Relaxed structures: amorphous Sn13Te87

A learned potential made each cell by melting and quenching, and DFT then relaxed it at 0 K.

A cell of the glass, with its volume free (Sn13Te87), relaxed in r2SCAN+rVV10:
100
Lattice="15.3113 0 0 0 15.3113 0 0 0 15.3113" pbc="T T T"
Te 3.117 9.644 0.127
Sn 7.91 11.564 0.159
Te 6.113 13.908 0.25
Te 11.534 0.635 0.381
Sn 9.428 7.148 0.648
Te 12.107 10.057 0.709
Te 15.029 0.202 0.836
Te 8.538 0.297 0.772
Te 9.417 4.106 0.842
Te 12.727 6.491 0.937
Sn 11.758 12.992 0.909
Te 0.353 3.134 1.127
Te 12.274 3.785 1.209
Te 3.641 6.976 1.338
Te 0.997 6.225 1.552
Te 5.977 9.959 1.693
Te 14.649 10.063 1.713
Te 1.967 14.091 1.715
Te 4.501 1.541 2.202
Te 4.881 12.456 2.399
Te 9.33 12.362 2.514
Te 5.93 3.865 3.009
Sn 10.084 9.407 3.157
Te 13.324 13.668 3.268
Te 7.677 6.544 3.449
Te 10.859 0.789 3.901
Te 10.772 6.432 4.117
Te 2.215 2.771 4.244
Te 1.131 0.039 4.3
Te 8.776 2.658 4.457
Te 6.909 14.631 4.519
Te 13.601 6.83 4.626
Te 1.138 8.713 4.586
Te 3.917 5.363 4.742
Te 3.637 9.938 4.687
Te 13.356 2.064 4.875
Te 12.492 9.952 4.887
Te 11.793 12.653 5.368
Te 5.04 0.972 5.737
Te 6.703 7.699 5.786
Te 8.374 9.894 5.908
Te 3.083 14.185 5.979
Te 0.613 12.04 6.098
Te 0.354 3.634 6.166
Te 1.996 6.867 6.713
Te 8.419 13.957 6.693
Sn 9.881 1.241 6.76
Sn 10.601 7.994 6.776
Te 12.085 3.194 7.102
Te 5.167 4.353 7.196
Te 14.298 13.945 7.348
Te 13.297 6.672 7.402
Te 8.685 5.811 7.488
Sn 3.494 9.313 7.483
Sn 13.532 9.772 8.162
Te 4.963 11.996 8.16
Sn 1.961 2.658 8.418
Te 1.143 10.625 8.581
Te 6.413 15.283 8.834
Te 11.635 0.423 8.919
Te 1.274 14.825 8.879
Te 3.133 5.384 9.1
Te 5.436 8.155 9.37
Te 10.574 9.304 9.437
Te 8.615 2.274 9.495
Te 10.385 4.609 9.572
Te 10.753 13.094 9.581
Sn 7.139 10.687 9.732
Te 14.826 3.025 10.04
Te 6.266 3.761 10.075
Te 13.541 12.229 10.109
Sn 7.778 6.299 10.205
Te 12.86 7.997 10.372
Te 7.995 13.664 10.509
Sn 3.915 12.843 10.711
Te 0.782 6.4 10.799
Te 4.513 0.283 10.948
Te 15.3 0.514 11.162
Te 1.475 9.105 11.301
Te 1.467 12.631 12.141
Sn 4.245 8.484 12.244
Te 5.606 11.127 12.285
Te 11.826 3.164 12.536
Te 12.931 10.992 12.576
Te 12.541 0.41 13.023
Te 10.142 7.053 13.099
Te 9.256 3.444 13.348
Te 9.237 9.746 13.424
Te 9.901 12.764 13.372
Te 8.2 15.009 13.38
Te 12.966 6.833 13.511
Te 0.645 3.365 13.688
Te 3.64 4.109 14.016
Te 0.78 6.295 13.953
Te 14.015 13.109 14.166
Te 0.477 9.421 14.477
Te 2.958 12.686 14.472
Te 6.747 7.329 14.603
Te 4.513 1.581 14.676
Te 6.411 4.597 14.76

A cell of the glass, with its volume free (Sn13Te87), relaxed in r2SCAN+rVV10:
100
Lattice="15.2794 0 0 0 15.2794 0 0 0 15.2794" pbc="T T T"
Te 14.376 5.246 0.128
Te 4.678 10.046 0.218
Te 10.321 0.646 0.28
Sn 4.295 5.222 0.394
Te 12.083 10.855 0.648
Te 6.456 2.85 0.712
Te 0.798 3.104 0.9
Te 7.419 10.2 0.9
Te 2.068 13.783 0.874
Te 4.407 0.924 1.092
Te 1.85 7.323 1.253
Te 10.362 4.371 1.409
Sn 8.048 7.541 1.503
Sn 14.815 11.119 1.979
Sn 4.366 12.481 2.145
Sn 12.232 6.574 2.336
Te 2.518 4.337 2.714
Te 5.786 6.378 2.696
Te 14.58 0.868 2.785
Sn 3.949 8.751 2.899
Te 11.066 13.853 2.896
Te 14.594 8.462 3.32
Te 10.77 11.053 3.437
Sn 7.694 12.598 3.534
Te 9.862 7.894 3.586
Te 1.274 13.969 3.598
Te 9.343 1.676 3.698
Te 13.453 3.298 4.046
Te 5.347 14.654 3.958
Te 2.516 11.313 4.109
Te 6.335 10.08 4.382
Te 13.213 14.448 4.713
Te 9.267 4.223 4.817
Te 5.548 2.96 5.247
Sn 3.23 1.121 5.275
Te 12.065 5.335 5.541
Te 2.564 8.209 5.54
Te 3.788 5.708 5.674
Te 13.357 9.007 5.764
Sn 7.523 0.923 5.883
Te 0.534 3.443 5.934
Te 14.775 6.274 6.241
Te 12.004 1.226 6.258
Te 8.449 13.274 6.311
Te 6.573 6.474 6.424
Te 10.367 11.152 6.477
Te 14.981 11.49 6.544
Sn 4.522 10.174 6.691
Te 0.643 14.301 6.758
Te 9.492 7.111 7.107
Te 9.009 2.997 7.495
Sn 14.605 1.43 7.917
Te 8.187 9.654 7.851
Te 2.694 4.075 8.039
Te 3.453 15.196 8.037
Sn 5.97 3.699 8.109
Te 11.056 14.512 8.213
Te 6.363 12.079 8.401
Te 5.641 8.115 8.557
Te 2.52 11.166 8.628
Te 6.117 0.737 8.804
Te 13.874 6.448 8.995
Te 0.532 8.581 9.129
Te 13.78 11.402 9.117
Te 12.872 3.294 9.559
Te 9.561 5.835 9.583
Te 1.855 1.881 9.721
Te 13.294 14.094 9.823
Te 9.503 1.428 10.169
Te 4.671 10.777 10.339
Te 9.767 12.217 10.254
Te 10.296 8.328 10.854
Te 15.256 3.841 11.282
Te 3.644 5.654 11.303
Te 1.561 13.735 11.359
Te 12.208 1.415 11.631
Te 5.327 1.555 11.619
Te 6.328 4.178 11.671
Te 12.424 6.724 11.745
Te 1.139 8.488 11.787
Te 8.322 14.126 11.791
Te 11.638 11.018 11.885
Te 9.077 3.308 12.266
Te 7.267 7.704 12.607
Te 15.118 12.326 12.93
Te 3.964 13.794 12.907
Te 14.739 1.659 13.049
Te 2.247 4.335 13.326
Te 4.595 7.574 13.308
Te 13.915 8.561 13.252
Te 11.476 14.286 13.661
Te 3.214 1.172 13.769
Te 8.215 12.148 13.844
Sn 7.816 1.112 14.003
Te 8.635 5.965 14.528
Te 14.119 14.106 14.84
Te 12.318 3.412 14.928
Te 11.428 8.284 15.219
Te 1.324 9.777 15.242
Te 6.43 13.885 15.175

A cell of the glass, with its volume free (Sn13Te87), relaxed in r2SCAN+rVV10:
100
Lattice="15.3122 0 0 0 15.3122 0 0 0 15.3122" pbc="T T T"
Te 3.195 0.687 0.005
Te 6.638 13.413 0.165
Sn 9.639 14.036 0.219
Te 9.073 1.629 0.495
Te 8.91 6.445 0.635
Te 5.717 3.836 0.725
Te 12.556 14.283 0.719
Te 3.332 12.931 0.999
Te 13.217 2.32 1.382
Te 8.517 9.318 1.377
Te 12.437 11.548 1.585
Te 0.772 12.146 1.623
Te 14.265 4.82 1.722
Te 4.528 10.428 1.997
Te 6.954 0.525 2.165
Te 1.457 1.009 2.18
Te 12.728 8.517 2.22
Te 3.071 6.87 2.279
Te 1.894 3.699 2.708
Te 7.259 11.788 2.725
Te 10.636 2.296 2.761
Te 0.423 7.512 2.763
Te 9.588 13.485 3.328
Te 4.647 3.099 3.395
Te 7.481 5.74 3.469
Te 10.916 6.792 3.469
Te 6.792 8.414 3.563
Te 5.323 14.108 4.248
Te 0.661 12.812 4.314
Te 7.838 2.073 4.374
Te 13.742 14.51 4.501
Te 3.796 11.053 4.74
Sn 9.554 9.21 4.872
Te 5.437 5.333 5.428
Te 12.466 9.86 5.42
Te 3.742 0.847 5.465
Te 14.96 1.641 5.49
Te 3.002 8.547 5.593
Sn 7.994 14.591 5.553
Te 0.226 8.516 5.698
Te 11.007 3.518 5.88
Te 12.202 6.041 6.024
Te 0.445 4.571 6.503
Te 8.349 11.746 6.635
Te 9.173 7.021 6.775
Te 11.592 14.685 6.865
Te 6.398 7.572 7.18
Te 5.394 1.569 7.647
Te 2.867 3.415 7.577
Te 3.253 12.45 7.627
Te 0.504 13.118 7.551
Sn 1.432 0.614 7.701
Sn 12.751 1.965 7.705
Te 12.275 10.784 8.02
Sn 7.83 4.028 8.095
Te 9.16 15.231 8.2
Te 6.164 11.584 8.422
Te 13.937 4.698 8.549
Te 0.36 9.126 8.6
Te 2.767 7.666 8.876
Te 12.317 8.386 9.414
Sn 3.812 14.97 9.45
Te 6.329 6.077 9.613
Te 10.33 4.911 9.707
Te 9.512 7.825 9.784
Te 14.864 0.87 9.963
Te 10.873 1.918 10.116
Te 6.301 13.704 10.207
Te 7.221 2.14 10.296
Te 9.28 11.274 10.392
Sn 14.992 13.223 10.396
Sn 1.299 3.611 10.502
Te 3.213 10.766 10.655
Te 2.492 6.306 11.324
Te 11.529 12.726 11.319
Te 3.595 1.892 11.436
Te 2.401 13.33 11.567
Sn 0.351 8.309 11.815
Te 13.615 6.27 11.901
Te 12.771 2.425 12.191
Te 6.642 4.079 12.261
Sn 9.305 5.044 12.332
Sn 12.196 10.204 12.577
Te 9.184 14.462 12.636
Te 9.489 7.787 12.69
Te 6.434 8.919 12.776
Te 7.871 11.525 12.839
Sn 1.338 0.707 12.936
Te 3.84 9.963 13.227
Te 0.374 3.438 13.386
Te 6.694 0.195 13.492
Te 13.689 14.289 13.456
Te 14.547 11.5 13.726
Te 11.231 3.935 14.044
Te 3.078 3.768 14.605
Te 13.087 6.896 14.579
Te 2.959 6.645 14.781
Te 15.228 8.718 14.75
Te 10.331 11.089 14.915
Te 6.126 6.496 15.026

A cell of the glass, with its volume free (Sn13Te87), relaxed in r2SCAN+rVV10:
100
Lattice="15.2693 0 0 0 15.2693 0 0 0 15.2693" pbc="T T T"
Te 8.572 2.675 0.276
Te 5.289 1.714 0.453
Te 10.373 8.448 0.471
Te 0.84 8.821 0.525
Sn 5.761 14.068 0.735
Te 2.534 1.468 0.792
Te 6.482 6.251 0.991
Te 3.433 9.557 1.114
Sn 10.722 4.381 1.342
Te 6.658 10.637 1.339
Te 14.853 11.169 1.414
Te 8.623 14.151 1.404
Te 14.156 1.116 1.52
Te 12.587 14.059 1.579
Te 10.849 11.102 2.209
Te 0.267 3.983 2.378
Sn 6.435 3.818 2.732
Sn 9.097 6.709 2.714
Te 3.841 13.068 2.734
Te 13.098 9.609 2.927
Te 13.282 5.686 3.126
Te 2.179 5.987 3.117
Te 3.089 0.36 3.467
Te 7.505 9.228 3.588
Te 11.241 2.909 3.845
Te 8.679 14.412 4.121
Te 3.832 3.805 4.22
Te 0.032 0.195 4.283
Te 8.62 1.932 4.382
Te 4.38 7.861 4.379
Te 0.491 12.575 4.524
Te 12.418 15.083 4.651
Te 9.413 10.999 4.771
Te 11.234 7.115 4.91
Te 0.741 9.537 4.857
Te 7.679 5.329 5.16
Sn 15.249 6.404 5.508
Te 5.537 1.838 5.986
Te 3.278 9.857 5.958
Te 12.438 12.659 6.022
Sn 11.189 4.487 6.432
Sn 5.071 5.798 6.36
Te 7.035 10.466 6.74
Te 3.304 15.122 6.661
Te 14.036 3.972 6.84
Te 5.34 13.073 6.838
Te 13.789 8.513 7.15
Te 1.589 12.684 7.106
Te 2.007 3.24 7.226
Sn 8.827 7.797 7.244
Te 10.325 1.721 7.362
Te 10.214 13.156 7.62
Te 1.828 6.281 7.931
Te 14.82 0.516 8.206
Te 4.754 3.34 8.217
Te 7.172 14.919 8.168
Te 6.286 7.204 8.708
Sn 14.159 13.043 8.674
Te 10.095 5.614 8.961
Te 0.834 8.787 8.955
Sn 12.383 1.35 9.228
Te 7.374 4.529 9.42
Te 12.62 7.174 9.359
Te 10.024 9.848 9.363
Te 7.59 11.146 9.362
Sn 14.619 4.894 9.655
Te 8.648 1.814 9.884
Te 5.088 15.266 10.044
Te 3.698 9.328 10.089
Te 1.521 2.756 10.209
Te 11.554 14.111 10.292
Te 3.044 11.997 10.725
Te 3.374 5.088 10.785
Te 13.514 10.654 10.8
Te 12.613 3.389 11.113
Te 0.294 12.543 11.484
Te 9.853 8.018 11.569
Te 6.556 1.281 11.972
Te 0.619 6.628 11.987
Te 7.144 8.208 12.327
Te 2.329 14.911 12.346
Te 3.873 7.984 12.522
Te 13.09 15.241 12.656
Te 8.528 14.03 12.858
Te 4.481 3.8 13.021
Te 1.064 2.249 13.091
Te 13.267 6.911 13.077
Te 13.161 9.667 13.369
Te 10.167 11.757 13.354
Te 6.1 12.473 13.562
Sn 7.533 4.953 13.812
Te 10.612 1.111 13.929
Te 3.454 11.039 13.943
Te 10.29 6.108 14.09
Sn 8.263 9.94 14.324
Te 13.627 13.047 14.328
Te 0.731 4.985 14.367
Te 12.638 2.91 14.918
Te 2.625 13.813 14.946
Te 3.465 5.457 15.087

A cell of the glass, with its volume free (Sn13Te87), relaxed in r2SCAN+rVV10:
100
Lattice="15.3642 0 0 0 15.3642 0 0 0 15.3642" pbc="T T T"
Te 4.707 14.836 0.209
Te 2.497 1.618 0.326
Te 1.354 4.901 0.698
Te 11.386 8.78 0.769
Te 7.697 6.213 0.863
Te 0.467 7.81 1.044
Te 7.222 10.851 1.034
Te 6.931 2.797 1.371
Te 11.563 4.436 1.507
Te 13.945 2.156 1.675
Te 3.944 5.407 1.665
Sn 10.11 11.546 1.769
Te 0.591 0.204 1.857
Sn 2.222 12.258 1.954
Te 11.349 0.193 2.144
Te 15.133 10.568 2.2
Te 13.262 12.704 2.23
Te 5.794 0.51 2.561
Sn 9.989 6.71 2.85
Te 9.14 14.082 3.174
Te 10.1 2.569 3.332
Te 5.985 12.458 3.397
Te 3.987 10.362 3.599
Te 7.842 8.718 3.771
Te 2.773 15.136 4.206
Te 2.928 5.776 4.261
Te 1.656 8.341 4.258
Sn 13.254 3.073 4.434
Te 6.334 5.264 4.454
Te 10.049 10.26 4.541
Te 14.212 5.922 4.593
Te 9.053 4.931 5.049
Te 12.168 7.881 4.968
Te 0.336 14.146 5.264
Te 5.22 2.996 5.444
Te 0.656 2.603 5.547
Te 4.803 13.852 5.735
Te 8.058 0.818 5.899
Te 12.483 12.612 5.949
Sn 9.789 13.895 6.028
Te 6.224 8.746 6.161
Sn 3.929 11.136 6.533
Te 1.029 11.756 6.482
Te 8.219 11.676 6.765
Te 12.469 0.7 6.987
Te 1.799 8.695 7.088
Sn 15.029 4.87 7.25
Te 11.878 3.431 7.432
Sn 11.155 6.613 7.511
Te 2.37 5.906 7.592
Sn 15.338 0.563 7.688
Te 2.849 3.009 7.897
Te 6.853 3.617 8.225
Te 7.245 7.205 8.221
Te 7.019 0.75 8.448
Te 14.315 9.518 8.426
Te 3.016 15.179 8.358
Sn 12.444 12.841 8.731
Te 9.651 8.689 8.775
Te 6.855 12.68 8.994
Te 13.618 6.878 9.167
Te 10.379 14.592 9.399
Te 2.875 12.545 9.46
Te 0.032 3.053 9.609
Te 14.801 13.799 9.903
Te 4.691 3.515 10.027
Te 12.044 10.35 9.954
Te 12.632 3.723 10.111
Te 9.022 3.905 10.176
Te 5.103 9.754 10.336
Te 8.981 12.583 10.806
Te 3.755 7.34 10.894
Te 1.899 0.602 11.083
Te 7.678 6.58 11.528
Te 4.708 12.74 11.611
Te 13.192 0.075 11.835
Te 0.739 9.364 11.83
Te 4.427 0.155 12.187
Te 7.735 0.38 12.33
Te 7.138 9.314 12.332
Te 7.257 3.21 12.416
Te 10.392 6.225 12.877
Te 1.31 5.075 13.26
Te 14.068 4.012 13.387
Te 14.798 11.292 13.428
Te 0.101 0.626 13.457
Te 11.909 9.865 13.497
Te 11.33 1.9 13.586
Te 4.212 6.948 13.562
Te 10.835 12.429 13.901
Te 1.548 13.118 14.039
Sn 2.018 8.665 14.189
Te 9.475 0.078 14.594
Te 12.846 6.26 14.593
Sn 8.928 8.203 14.585
Te 5.158 3.251 14.671
Sn 9.391 4.064 14.685
Te 6.939 13.041 14.661
Te 3.414 10.998 14.922
Te 13.187 13.614 14.94

A cell of the glass, with its volume free (Sn13Te87), relaxed in r2SCAN+rVV10:
100
Lattice="15.2377 0 0 0 15.2377 0 0 0 15.2377" pbc="T T T"
Te 14.167 14.814 0.197
Sn 0.896 6.311 0.777
Te 4.75 9.357 0.794
Sn 1.966 14.646 0.772
Te 10.95 3.165 0.89
Te 14.144 3.152 1.243
Te 11.346 6.168 1.338
Te 10.388 0.358 1.477
Te 3.856 5.816 1.62
Te 7.259 3.866 1.691
Te 1.136 9.15 1.822
Te 5.075 11.906 1.775
Te 13.556 9.27 2.021
Te 1.574 2.277 2.105
Te 4.864 15.205 2.311
Te 10.284 9.7 2.622
Te 6.246 7.782 2.869
Te 1.004 12.652 2.899
Te 14.089 5.178 3.17
Te 8.408 5.539 3.455
Sn 6.415 2.106 3.845
Te 8.247 13.403 3.782
Te 13.682 0.75 3.871
Te 10.949 3.615 3.945
Te 10.97 12.25 3.938
Te 9.492 1.104 4.025
Te 7.62 9.808 4.118
Te 1.965 8.674 4.413
Sn 3.485 11.471 4.359
Te 2.872 5.674 4.521
Te 13.81 11.151 4.539
Te 3.971 14.439 4.807
Te 3.936 3.103 5.123
Te 11.132 7.525 5.162
Sn 0.92 14.392 5.239
Te 14.85 3.062 5.405
Te 11.839 14.802 5.706
Te 6.581 4.054 6.255
Te 13.775 6.954 6.31
Te 5.8 10.505 6.432
Te 4.542 7.911 6.488
Te 7.613 13.237 6.458
Sn 12.844 9.627 6.715
Te 11.454 3.714 6.803
Sn 6.577 1.014 6.869
Te 1.063 5.198 6.934
Te 1.972 11.999 6.945
Te 9.12 7.348 7.121
Te 13.902 13.424 7.07
Te 1.236 1.44 7.244
Te 9.084 4.565 7.954
Te 10.52 10.48 8.396
Te 8.939 1.405 8.543
Te 4.239 12.611 8.52
Te 10.316 13.281 8.509
Te 4.431 4.129 8.836
Te 1.076 8.458 8.786
Te 14.652 0.184 8.948
Te 14.622 10.635 8.95
Te 14.401 4.445 9.07
Te 4.702 1.363 9.167
Te 4.528 7.454 9.239
Sn 7.195 10.387 9.674
Te 7.233 7.412 9.82
Te 12.126 7.402 9.755
Te 7.105 13.566 10.423
Te 0.758 2.84 10.651
Sn 14.843 6.941 10.702
Te 2.891 13.962 10.683
Te 12.003 13.481 10.753
Sn 7.233 1.317 10.888
Te 11.343 2.486 10.95
Sn 12.341 10.186 10.884
Te 4.497 4.517 11.671
Te 5.028 10.192 11.744
Te 7.234 4.062 11.803
Te 9.232 10.146 11.837
Te 1.375 11.836 11.898
Te 10.715 6.698 12.251
Sn 9.537 13.257 12.445
Te 1.285 5.29 12.456
Te 12.326 4.439 12.626
Sn 5.106 13.113 12.583
Te 9.639 1.102 12.803
Te 14.9 9.172 12.756
Te 14.571 1.254 13.157
Te 5.241 0.731 13.326
Te 2.15 1.121 13.347
Te 2.366 7.752 13.555
Te 6.991 9.831 13.784
Te 13.704 12.418 14.055
Te 4.865 6.313 14.179
Te 2.73 12.072 14.354
Te 7.337 12.731 14.729
Te 13.308 7.567 14.907
Te 11.06 12.587 14.935
Te 9.155 6.875 14.969
Te 10.067 9.723 14.994
Te 7.422 0.416 15.156
Te 3.009 3.367 15.223
